Relaxed surfaces of CdSnKRb (Pmmn)

Miller indices refer to the conventional cell with roughly a = 6.5 Å, b = 10.9 Å, c = 8.7 Å. A slab's termination, or an adsorbate's site, needn't be the most stable one. Unless it was free, the lattice is the bulk crystal's, which may come from another functional.

A (010) slab (4 Cd, 4 K, 4 Rb and 4 Sn atoms), relaxed in r2SCAN:
16
Lattice="6.5933 0 0 0 8.6739 0 0 0 25.3511" pbc="T T F"
Rb 1.648 3.604 7.898
K 4.945 0.622 8.203
Sn 4.945 4.174 9.783
Sn 1.648 0.011 9.89
Cd 0.002 6.427 9.864
Cd 3.294 6.427 9.864
Rb 1.648 3.352 11.834
K 4.945 0.918 11.855
Rb 4.945 5.322 13.517
K 1.648 7.756 13.496
Cd 3.299 2.247 15.487
Cd 6.591 2.247 15.487
Sn 4.945 8.663 15.461
Sn 1.648 4.5 15.568
K 1.648 8.052 17.149
Rb 4.945 5.07 17.453

A (011) slab (8 Cd, 8 K, 8 Rb and 8 Sn atoms), relaxed in r2SCAN:
32
Lattice="6.5933 0 0 0 14.1588 0 0 0 29.3264" pbc="T T F"
Rb 4.945 2.791 8.153
K 4.945 9.71 8.463
Sn 4.945 13.527 9.451
Sn 4.945 6.367 9.685
Rb 1.648 11.902 9.854
K 1.648 4.861 10.169
Cd 0.003 0.817 11.166
Cd 3.294 0.817 11.166
Cd 0.003 7.926 11.296
Cd 3.294 7.926 11.296
K 4.945 4.126 12.589
Rb 4.945 11.403 12.589
Sn 1.648 2.216 12.923
Sn 1.648 9.43 12.953
Rb 1.648 5.832 14.454
K 1.648 12.954 14.469
K 4.945 1.205 14.857
Rb 4.945 8.327 14.873
Sn 4.945 4.729 16.373
Sn 4.945 11.943 16.403
Rb 1.648 2.756 16.738
K 1.648 10.033 16.737
Cd 3.299 6.232 18.031
Cd 6.591 6.232 18.031
Cd 3.299 13.342 18.16
Cd 6.591 13.342 18.16
K 4.945 9.297 19.157
Rb 4.945 2.257 19.472
Sn 1.648 7.792 19.641
Sn 1.648 0.632 19.875
K 1.648 4.449 20.864
Rb 1.648 11.368 21.173

A (031) slab (12 Cd, 12 K, 12 Rb and 12 Sn atoms), relaxed in r2SCAN with the first 16 atoms held:
48
Lattice="6.5933 0 0 0 28.3261 0 0 0 24.5791" pbc="T T F"
Sn 4.945 4.959 11.377
Sn 4.945 19.261 11.436
K 4.945 1.164 11.809
K 4.945 10.63 11.751
Rb 4.945 24.893 11.76
Rb 4.945 15.401 11.875
Cd 3.299 7.014 12.261
Cd 6.591 7.014 12.261
Cd 0.002 21.312 12.319
Cd 3.295 21.312 12.319
Rb 1.648 12.925 12.704
Rb 1.648 3.433 12.819
K 1.648 17.696 12.828
K 1.648 27.163 12.77
Sn 1.648 9.065 13.143
Sn 1.648 23.367 13.202
K 4.945 1.428 7.622
Rb 4.945 16.075 7.563
Sn 4.945 25.255 8.022
Sn 4.945 11.181 8.246
Rb 4.945 7.538 8.537
K 4.945 21.714 8.74
Cd 0.027 13.216 9.041
Cd 3.27 13.216 9.041
Cd 0.06 27.16 9.036
Cd 3.236 27.16 9.036
Rb 1.648 23.908 9.186
Rb 1.648 4.546 9.336
K 1.648 10.059 9.356
K 1.648 18.84 9.58
Sn 1.648 15.382 9.689
Sn 1.648 0.998 9.764
Sn 4.945 27.329 14.815
Sn 4.945 12.944 14.89
K 4.945 9.486 14.999
K 4.945 18.267 15.223
Rb 4.945 23.78 15.243
Rb 4.945 4.418 15.393
Cd 3.357 1.166 15.543
Cd 6.533 1.166 15.543
Cd 3.323 15.11 15.538
Cd 6.567 15.11 15.538
K 1.648 6.612 15.839
Rb 1.648 20.788 16.042
Sn 1.648 17.146 16.333
Sn 1.648 3.071 16.557
Rb 1.648 12.251 17.016
K 1.648 26.898 16.957

A (021) slab (12 Cd, 12 K, 12 Rb and 12 Sn atoms), relaxed in r2SCAN:
48
Lattice="6.5933 0 0 0 20.6442 0 0 0 29.9962" pbc="T T F"
Rb 1.648 11.928 8.186
Sn 4.945 17.845 8.189
Rb 4.945 2.177 8.353
K 1.648 16.438 8.762
Cd 0.025 19.72 9.282
Cd 3.272 19.72 9.282
Sn 4.945 11.002 10.114
Sn 1.648 1.092 10.32
K 4.945 7.427 10.314
K 1.648 4.515 10.824
Cd 3.371 12.917 11.404
Cd 6.519 12.917 11.404
K 4.945 16.427 11.44
Rb 1.648 9.568 11.601
Rb 4.945 0.728 12.276
Sn 4.945 4.59 12.574
Sn 1.648 14.747 12.569
Rb 1.648 18.686 12.695
Cd 0.019 6.455 13.85
Cd 3.278 6.455 13.85
K 1.648 2.581 13.865
Rb 4.945 10.093 14.014
K 4.945 14.543 14.648
Sn 4.945 18.409 14.855
Sn 1.648 8.302 15.142
K 1.648 12.167 15.348
Rb 1.648 16.618 15.982
K 4.945 3.485 16.132
Cd 3.315 20.255 16.146
Cd 6.575 20.255 16.146
Rb 4.945 8.025 17.301
Sn 1.648 1.477 17.422
Sn 4.945 11.963 17.427
Rb 1.648 5.338 17.72
Rb 4.945 17.143 18.395
K 1.648 10.284 18.556
Cd 0.074 13.793 18.592
Cd 3.222 13.793 18.592
K 4.945 1.551 19.173
Sn 4.945 4.974 19.677
K 1.648 19.284 19.683
Sn 1.648 15.708 19.882
Cd 3.322 6.99 20.714
Cd 6.568 6.99 20.714
K 4.945 10.272 21.234
Rb 1.648 3.89 21.643
Sn 1.648 8.866 21.807
Rb 4.945 14.783 21.81
